Relaxed point defects in Cu2Ga2TeSe3 (C2)

Each is one defect in a periodic cell, named by the atoms that it adds and removes. Nearby atoms may have rearranged, and its site needn't be the most stable one. Unless it was free, the lattice is the bulk crystal's, which may come from another functional.

One Te vacancy (Cu12Ga12Se18Te5, charge -1, atomic moments summing to 0.7 μB), relaxed in r2SCAN:
47
Lattice="3.7693 -8.5598 5.1345 3.7693 8.5598 5.1345 -5.1131 0 10.2448" pbc="T T T"
Se 1.234 1.567 3.732
Se 1.293 -4.195 3.899
Cu -0.501 0.081 4.458
Te 3.769 -1.414 5.135
Cu 1.74 -2.827 5.84
Cu 1.742 2.835 5.755
Se -0.045 -1.298 6.412
Ga 4.256 -5.868 6.546
Ga 4.419 0.181 7.083
Ga 4.434 5.777 7.164
Se 2.529 -4.222 7.628
Se 2.466 1.556 7.69
Se 2.547 7.279 7.705
Ga 0.617 -5.52 8.259
Ga 0.568 0.143 8.295
Ga 0.601 5.882 8.26
Se -1.318 -4.181 8.971
Se 5.021 -1.322 8.957
Se -1.343 1.548 9.011
Cu 3.226 -2.888 9.518
Cu -2.887 -0.188 9.509
Cu 3.223 2.913 9.545
Te 1.213 -7.1 10.258
Te 1.212 -1.465 10.254
Te 1.215 4.322 10.257
Cu -0.811 -2.881 10.987
Cu 5.304 -0.201 11.009
Cu -0.795 2.915 10.972
Se 3.741 -4.177 11.54
Se 3.769 1.543 11.503
Se -2.604 -1.317 11.556
Ga 1.858 0.139 12.215
Ga 1.808 -5.516 12.255
Ga 1.829 5.884 12.253
Se -0.039 1.552 12.824
Se -0.114 7.285 12.81
Se -0.108 -4.216 12.879
Ga -1.995 0.182 13.431
Ga -2.003 5.786 13.351
Ga -1.815 -5.87 13.964
Se 2.473 -1.301 14.099
Cu 0.681 -2.823 14.67
Cu 0.682 2.832 14.758
Te -1.343 4.274 15.378
Cu 2.922 0.079 16.053
Se 1.142 -4.184 16.613
Se 1.191 1.566 16.783

One Cu vacancy (Cu11Ga12Se18Te6, charge -1), relaxed in r2SCAN:
47
Lattice="3.7693 -8.5598 5.1345 3.7693 8.5598 5.1345 -5.1131 0 10.2448" pbc="T T T"
Se 1.236 -4.191 3.846
Se 1.209 1.495 3.817
Te 3.758 -7.121 5.141
Te 3.749 -1.414 5.119
Te 3.758 4.283 5.146
Cu 1.712 -2.812 5.821
Cu 1.755 2.818 5.764
Se -0.087 -1.317 6.403
Ga 4.412 -5.567 7.145
Ga 4.403 0.124 7.116
Ga 4.343 5.877 7.133
Se 2.483 -4.153 7.68
Se 2.489 1.528 7.691
Se 2.479 7.272 7.761
Ga 0.61 5.838 8.236
Ga 0.612 -5.603 8.323
Ga 0.572 0.097 8.254
Se -1.31 -4.225 8.988
Se 5.018 -1.347 8.992
Se -1.312 1.505 8.974
Cu 3.214 -2.866 9.585
Cu -3.122 0.002 9.576
Cu 3.206 2.852 9.588
Te 1.367 -7.195 10.213
Te 1.216 -1.427 10.267
Te 1.206 4.285 10.261
Cu -0.795 -2.856 10.927
Cu -0.798 2.858 10.924
Cu 5.546 -0.038 10.978
Se 3.73 -4.219 11.539
Se -2.599 -1.347 11.53
Se 3.74 1.513 11.549
Ga 1.817 -5.619 12.206
Ga 1.846 0.136 12.252
Ga 1.873 5.832 12.265
Se -0.063 -4.179 12.815
Se -0.067 1.547 12.819
Se -0.061 7.241 12.814
Ga -1.981 -5.571 13.393
Ga -2.008 0.175 13.383
Ga -1.964 5.839 13.392
Se 2.467 -1.347 14.105
Cu 0.645 -2.833 14.694
Cu 0.644 2.844 14.729
Cu 3.071 0.043 16.03
Se 1.177 -4.178 16.651
Se 1.209 1.491 16.661

One interstitial Ga atom (Cu12Ga13Se18Te6, charge +3), relaxed in r2SCAN:
49
Lattice="3.7693 -8.5598 5.1345 3.7693 8.5598 5.1345 -5.1131 0 10.2448" pbc="T T T"
Se 1.222 -4.204 3.874
Se 1.215 1.472 3.878
Cu -0.584 -0.037 4.446
Te 3.722 -7.179 5.147
Te 3.652 -1.437 5.187
Te 3.772 4.214 5.22
Cu 1.723 2.832 5.797
Cu 1.696 -2.965 5.873
Se -0.007 -1.345 6.376
Ga 4.301 -5.663 7.154
Ga 4.264 0.204 7.226
Ga 4.401 5.842 7.154
Se 2.414 1.602 7.744
Se 2.483 7.232 7.69
Se 2.459 -4.212 7.752
Ga 0.636 5.76 8.246
Ga 0.521 -5.606 8.278
Ga 0.549 0.119 8.272
Se -1.331 -4.2 8.984
Se 4.962 -1.374 9.014
Se -1.342 1.492 8.985
Cu 3.185 -2.867 9.594
Cu -3.119 0.019 9.635
Cu 3.197 2.877 9.63
Te 1.199 -1.441 10.24
Te 1.213 -7.154 10.267
Te 1.185 4.261 10.277
Cu -0.795 -2.857 10.915
Cu -0.804 2.832 10.93
Cu 5.478 -0.042 10.954
Se 3.719 -4.22 11.516
Se -2.579 -1.366 11.524
Se 3.719 1.503 11.529
Se -2.617 4.274 11.58
Ga 1.786 0.183 12.165
Ga 1.89 5.809 12.229
Ga 1.848 -5.599 12.265
Se -0.097 -4.208 12.776
Se -0.094 1.551 12.843
Se 0.004 7.219 12.895
Ga -1.991 -5.57 13.449
Ga -1.995 0.138 13.351
Ga -1.934 5.769 13.531
Se 2.471 -1.365 13.992
Cu 0.561 -2.98 14.662
Cu 0.658 2.856 14.71
Cu 2.996 0.04 16.119
Ga 1.212 -1.475 16.382
Se 1.115 1.546 16.677

One interstitial Ga atom (Cu12Ga13Se18Te6, charge +1), relaxed in r2SCAN:
49
Lattice="3.7693 -8.5598 5.1345 3.7693 8.5598 5.1345 -5.1131 0 10.2448" pbc="T T T"
Se 1.252 -4.216 3.864
Se 1.141 1.5 3.963
Cu -0.609 -0.034 4.496
Te 3.622 -7.125 5.132
Te 3.742 4.242 5.126
Cu 1.773 -2.845 5.785
Cu 1.737 2.847 5.84
Se -0.023 -1.36 6.413
Ga 4.4 0.142 7.116
Ga 4.352 5.765 7.129
Ga 4.313 -5.559 7.21
Se 2.453 -4.121 7.712
Se 2.501 1.54 7.703
Se 2.498 7.229 7.711
Ga 0.575 -5.576 8.255
Ga 0.658 0.077 8.262
Ga 0.585 5.845 8.272
Se -1.263 1.513 8.858
Se -1.299 -4.195 8.979
Se 4.982 -1.35 8.976
Cu -3.206 -0.083 9.535
Cu 3.188 -2.836 9.612
Cu 3.262 2.812 9.585
Te 1.187 -7.126 10.242
Te 1.31 4.314 10.24
Te 1.201 -1.419 10.297
Cu -0.777 -2.902 10.929
Cu -0.657 2.961 10.917
Cu 5.473 -0.102 10.959
Ga -2.507 1.474 11.254
Se 3.745 -4.173 11.538
Se -2.611 -1.472 11.546
Se 3.767 1.496 11.534
Ga 1.827 -5.519 12.167
Ga 1.906 0.131 12.274
Ga 1.859 5.839 12.27
Se -0.06 -4.161 12.842
Se -0.083 7.228 12.775
Se 0.065 1.558 12.864
Ga -1.98 -5.558 13.345
Ga -1.989 0.181 13.419
Ga -1.983 5.86 13.434
Se 2.47 -1.359 14.128
Cu 0.655 -2.83 14.71
Cu 0.685 2.889 14.743
Te -1.348 -1.408 15.369
Cu 2.97 0.012 16.048
Se 1.151 -4.128 16.682
Se 1.186 1.505 16.657

One interstitial Ga atom (Cu12Ga13Se18Te6, charge +2, atomic moments summing to 0.8 μB), loosely relaxed in r2SCAN:
49
Lattice="3.7693 -8.5598 5.1345 3.7693 8.5598 5.1345 -5.1131 0 10.2448" pbc="T T T"
Se 1.243 -4.219 3.868
Se 1.185 1.5 3.905
Cu -0.584 -0.011 4.471
Te 3.745 4.253 5.13
Te 3.649 -7.123 5.155
Te 3.777 -1.442 5.168
Cu 1.754 -2.851 5.785
Cu 1.739 2.836 5.819
Se -0.028 -1.352 6.393
Ga 4.41 0.149 7.131
Ga 4.344 5.769 7.14
Ga 4.295 -5.511 7.212
Se 2.44 -4.101 7.725
Se 2.5 1.542 7.692
Se 2.495 7.224 7.726
Ga 0.573 -5.576 8.259
Ga 0.655 0.075 8.251
Ga 0.569 5.836 8.265
Se -1.27 1.513 8.853
Se -1.311 -4.201 8.974
Se 5.002 -1.341 8.986
Cu -3.204 -0.101 9.546
Cu 3.206 -2.822 9.617
Cu 3.225 2.827 9.581
Te 1.205 -7.129 10.24
Te 1.203 -1.426 10.285
Te 1.268 4.303 10.252
Cu -0.777 -2.89 10.922
Cu 5.48 -0.1 10.978
Cu -0.706 2.937 10.951
Ga -2.526 1.449 11.246
Se 3.747 -4.181 11.525
Se 3.774 1.512 11.516
Se -2.596 -1.446 11.559
Ga 1.821 -5.511 12.162
Ga 1.91 0.124 12.244
Ga 1.863 5.839 12.266
Se -0.066 -4.151 12.838
Se -0.076 7.231 12.775
Se 0.042 1.541 12.877
Ga -1.978 -5.553 13.339
Ga -1.969 5.864 13.436
Ga -1.945 0.118 13.468
Se 2.467 -1.345 14.116
Cu 0.665 -2.828 14.703
Cu 0.674 2.889 14.754
Cu 2.982 0.01 16.043
Se 1.143 -4.132 16.675
Se 1.198 1.502 16.652

Cu in place of one Te atom (Cu13Ga12Se18Te5, charge +1), relaxed in r2SCAN:
48
Lattice="3.7693 -8.5598 5.1345 3.7693 8.5598 5.1345 -5.1131 0 10.2448" pbc="T T T"
Se 1.261 1.544 3.785
Se 1.296 -4.229 3.904
Cu -0.501 0.062 4.467
Cu 1.754 -2.827 5.829
Cu 1.744 2.853 5.798
Se -0.042 -1.316 6.408
Ga 4.324 -5.74 6.884
Ga 4.374 0.166 7.107
Ga 4.439 5.77 7.143
Se 2.533 -4.194 7.645
Se 2.444 1.551 7.707
Se 2.576 7.277 7.702
Ga 0.607 -5.54 8.265
Ga 0.546 0.124 8.302
Ga 0.608 5.879 8.262
Se -1.312 -4.174 8.963
Se 5.046 -1.301 8.982
Se -1.383 1.528 9.002
Cu 3.244 -2.862 9.541
Cu -3.093 -0.079 9.539
Cu 3.215 2.88 9.576
Te 1.213 -7.118 10.255
Te 1.211 -1.48 10.252
Te 1.215 4.315 10.254
Cu -0.785 2.882 10.935
Cu -0.831 -2.854 10.96
Cu 5.514 -0.085 10.968
Se 3.735 -4.171 11.542
Se -2.629 -1.296 11.524
Se 3.808 1.525 11.507
Ga 1.819 -5.537 12.244
Ga 1.88 0.119 12.204
Ga 1.823 5.879 12.243
Se -0.016 1.548 12.8
Se -0.143 7.279 12.802
Se -0.114 -4.19 12.856
Ga -1.949 0.167 13.401
Ga -2.01 5.775 13.362
Ga -1.893 -5.742 13.619
Se 2.469 -1.323 14.097
Cu 0.668 -2.827 14.676
Cu 0.679 2.852 14.708
Cu -1.343 -7.319 15.375
Te -1.345 -1.413 15.375
Te -1.344 4.257 15.375
Cu 2.921 0.06 16.038
Se 1.138 -4.223 16.6
Se 1.162 1.542 16.721

Ga in place of one Se atom (Cu12Ga13Se17Te6, charge +1), relaxed in r2SCAN:
48
Lattice="3.7693 -8.5598 5.1345 3.7693 8.5598 5.1345 -5.1131 0 10.2448" pbc="T T T"
Se 1.263 1.444 3.85
Cu -0.613 0.021 4.395
Te 3.731 4.226 5.102
Te 3.784 -1.563 5.195
Te 3.8 -7.019 5.282
Cu 1.605 -2.764 5.677
Cu 1.753 2.78 5.789
Se -0.147 -1.332 6.364
Ga 4.405 0.101 7.126
Ga 4.375 5.771 7.087
Ga 4.514 -5.361 7.284
Ga 2.472 -3.968 7.671
Se 2.482 1.492 7.672
Se 2.488 7.196 7.67
Ga 0.446 -5.372 8.047
Ga 0.565 0.099 8.224
Ga 0.595 5.782 8.256
Se -1.33 1.473 8.933
Se 5.115 -1.33 8.982
Se 4.994 4.298 8.968
Cu 3.356 -2.778 9.649
Cu -3.154 0.021 9.618
Cu 3.205 2.78 9.558
Te 1.189 -7.022 10.061
Te 1.178 -1.573 10.148
Te 1.236 4.235 10.242
Cu -0.85 -2.935 10.887
Cu 5.595 0.029 10.949
Cu -0.71 2.735 10.907
Se 3.739 -4.252 11.511
Se -2.613 -1.402 11.506
Se 3.705 1.436 11.488
Se -2.411 4.338 11.501
Ga 1.801 -5.629 12.171
Ga 1.861 0.009 12.185
Ga 1.733 5.826 12.242
Se -0.078 -4.205 12.793
Se -0.072 1.384 12.789
Se -0.072 7.345 12.792
Ga -1.952 -5.637 13.416
Ga -2.004 0.017 13.398
Ga -1.877 5.83 13.353
Se 2.466 -1.402 14.083
Se 2.26 4.326 14.086
Cu 0.692 -2.931 14.696
Cu 0.559 2.726 14.677
Cu 3.018 0.028 15.965
Se 1.184 1.472 16.653

Ga in place of one Se atom (Cu12Ga13Se17Te6, charge +3), relaxed in r2SCAN:
48
Lattice="3.7693 -8.5598 5.1345 3.7693 8.5598 5.1345 -5.1131 0 10.2448" pbc="T T T"
Se 1.266 -4.192 3.826
Ga 1.1 1.585 4.147
Cu -0.658 -0.112 4.544
Cu 1.821 -2.824 5.751
Cu 1.798 3.019 6.045
Se 0.024 -1.366 6.417
Ga 4.407 -5.474 7.138
Ga 4.509 0.101 7.072
Ga 4.444 5.827 7.084
Se 2.482 -4.075 7.677
Se 2.55 1.494 7.658
Se 2.571 7.306 7.665
Ga 0.589 -5.535 8.189
Ga 0.607 0.145 8.279
Ga 0.643 5.889 8.269
Se -1.314 -4.202 8.964
Se 5.037 -1.316 8.991
Se -1.284 1.527 8.969
Cu 3.196 -2.788 9.541
Cu 3.248 2.849 9.544
Cu -3.095 0.018 9.57
Te 1.28 -7.072 10.217
Te 1.249 4.282 10.222
Te 1.22 -1.396 10.272
Cu -0.768 -2.853 10.883
Cu 5.601 0.049 10.899
Cu -0.755 2.881 10.912
Se 3.717 -4.104 11.495
Se -2.543 -1.342 11.489
Se 3.77 1.514 11.491
Ga 1.836 5.822 12.236
Ga 1.88 -5.553 12.263
Ga 1.864 0.16 12.252
Se -0.048 -4.147 12.775
Se -0.09 1.542 12.791
Se -0.029 7.272 12.813
Ga -1.946 -5.566 13.384
Ga -2.007 0.12 13.388
Ga -1.946 5.877 13.375
Se 2.496 -1.317 14.118
Cu 0.73 -2.885 14.646
Cu 0.689 2.818 14.649
Te -1.267 -1.469 15.344
Te -1.326 4.25 15.317
Te -1.279 -7.093 15.404
Cu 3.046 0.019 16.043
Se 1.224 -4.155 16.634
Se 1.254 1.528 16.622

Ga in place of one Se atom (Cu12Ga13Se17Te6, charge +2, atomic moments summing to 0.8 μB), relaxed in r2SCAN:
48
Lattice="3.7693 -8.5598 5.1345 3.7693 8.5598 5.1345 -5.1131 0 10.2448" pbc="T T T"
Se 1.271 -4.198 3.811
Ga 1.127 1.598 4.08
Cu -0.635 -0.101 4.529
Cu 1.805 -2.799 5.715
Cu 1.805 3.006 6.053
Se 0.008 -1.357 6.417
Ga 4.511 0.093 7.076
Ga 4.449 5.827 7.076
Ga 4.395 -5.462 7.243
Se 2.435 -4.048 7.639
Se 2.555 1.482 7.666
Se 2.569 7.297 7.664
Ga 0.59 -5.525 8.182
Ga 0.601 0.144 8.276
Ga 0.636 5.885 8.256
Se -1.321 -4.204 8.963
Se 5.051 -1.322 8.993
Se -1.287 1.529 8.966
Cu 3.2 -2.792 9.519
Cu 3.249 2.856 9.543
Cu -3.098 0.021 9.587
Te 1.292 -7.07 10.2
Te 1.243 4.281 10.217
Te 1.221 -1.398 10.264
Cu -0.772 -2.848 10.879
Cu 5.607 0.055 10.9
Cu -0.758 2.878 10.922
Se 3.721 -4.117 11.48
Se -2.545 -1.334 11.514
Se 3.759 1.512 11.493
Ga 1.838 0.171 12.244
Ga 1.838 5.821 12.233
Ga 1.881 -5.555 12.251
Se -0.041 -4.151 12.765
Se -0.112 1.534 12.806
Se -0.022 7.281 12.816
Ga -1.925 -5.581 13.404
Ga -1.939 5.869 13.35
Ga -2.041 0.111 13.467
Se 2.502 -1.314 14.102
Cu 0.755 -2.901 14.645
Cu 0.683 2.816 14.655
Te -1.33 4.251 15.312
Te -1.273 -7.069 15.438
Te -1.231 -1.497 15.362
Cu 3.054 0.022 16.037
Se 1.218 -4.166 16.637
Se 1.257 1.527 16.63

Ga in place of one Cu atom (Cu11Ga13Se18Te6, charge +1, atomic moments summing to 0.7 μB), relaxed in r2SCAN:
48
Lattice="3.7693 -8.5598 5.1345 3.7693 8.5598 5.1345 -5.1131 0 10.2448" pbc="T T T"
Se 1.24 -4.205 3.841
Se 1.393 1.709 3.756
Ga -0.385 -0.044 4.44
Te 3.735 -1.421 5.118
Cu 1.749 -2.863 5.785
Cu 1.784 2.882 5.84
Se -0.061 -1.453 6.585
Ga 4.411 -5.452 7.014
Ga 4.393 0.109 7.122
Ga 4.433 5.818 7.106
Se 2.424 7.177 7.602
Se 2.486 -4.135 7.693
Se 2.486 1.528 7.689
Ga 0.591 -5.564 8.211
Ga 0.593 0.154 8.348
Ga 0.51 5.798 8.279
Se -1.319 -4.269 9.027
Se 4.993 -1.355 8.991
Se -1.327 1.505 8.996
Cu 3.2 -2.855 9.601
Cu -3.115 0.001 9.587
Cu 3.213 2.849 9.562
Te 1.19 -7.138 10.247
Te 1.209 -1.436 10.291
Te 1.224 4.276 10.257
Cu -0.799 -2.868 10.927
Cu 5.53 0.029 10.907
Cu -0.786 2.872 10.919
Se 3.716 -4.221 11.531
Se -2.581 -1.339 11.524
Se 3.736 1.514 11.514
Ga 1.847 0.142 12.244
Ga 1.846 -5.587 12.273
Ga 1.76 5.754 12.332
Se -0.072 -4.188 12.805
Se -0.048 1.561 12.8
Se -0.077 7.246 12.847
Ga -1.979 -5.594 13.379
Ga -1.918 0.138 13.361
Ga -1.988 5.848 13.396
Se 2.439 -1.336 14.104
Cu 0.627 -2.83 14.665
Cu 0.641 2.803 14.736
Te -1.337 -7.123 15.379
Te -1.328 4.281 15.375
Cu 2.983 -0.052 16.07
Se 1.218 -4.127 16.608
Se 1.183 1.471 16.669
